Relaxed surfaces of LiPtAsO5 (P-1)

Miller indices refer to the conventional cell with roughly a = 5.2 Å, b = 7.7 Å, c = 6.3 Å, alpha = 63.3°, beta = 127.1°, gamma = 109.2°. A slab's termination, or an adsorbate's site, needn't be the most stable one. Unless it was free, the lattice is the bulk crystal's, which may come from another functional.

A (001) slab (6 As, 6 Li, 30 O and 6 Pt atoms), relaxed in r2SCAN:
48
Lattice="5.1652 0 0 2.5298 7.2322 0 0 0 27.1341" pbc="T T F"
Li 0.004 0.013 7.333
O 4.087 1.48 7.825
O 1.71 2.836 7.837
O 4.469 7.212 7.76
O 4.276 4.438 7.86
O 6.672 5.764 7.862
As 2.56 1.366 8.819
Pt 5.135 2.847 8.813
As 5.133 5.874 8.821
Pt 2.547 4.391 8.851
O 1.013 1.459 9.766
O 3.405 2.809 9.804
O 5.968 4.413 9.812
O 3.206 0.009 9.878
O 3.602 5.756 9.867
Li 5.114 0.082 10.563
Li 3.984 5.5 11.839
O 5.893 5.556 12.513
O 2.858 7.056 12.517
O 3.143 1.185 12.58
O 5.693 2.783 12.6
O 2.935 4.111 12.627
Pt 1.392 1.187 13.533
Pt 3.971 2.732 13.601
As 6.557 4.218 13.561
As 6.501 6.934 13.573
O 4.835 1.136 14.534
O 4.958 7.04 14.507
O 2.22 2.734 14.554
O 5.035 4.095 14.617
O 2 5.595 14.621
Li 3.908 5.651 15.295
Li 5.415 3.837 16.571
O 1.958 1.11 17.33
O 2.157 3.91 17.256
O 4.291 5.395 17.267
O 7.09 6.739 17.322
O 4.35 2.46 17.368
Pt 5.393 1.071 18.321
As 2.803 2.553 18.315
As 2.76 5.277 18.314
Pt 5.346 6.76 18.283
O 3.653 1.083 19.297
O 1.276 2.439 19.309
O 6.385 5.387 19.272
O 3.617 6.713 19.274
O 3.424 3.939 19.374
Li 5.359 3.906 19.801
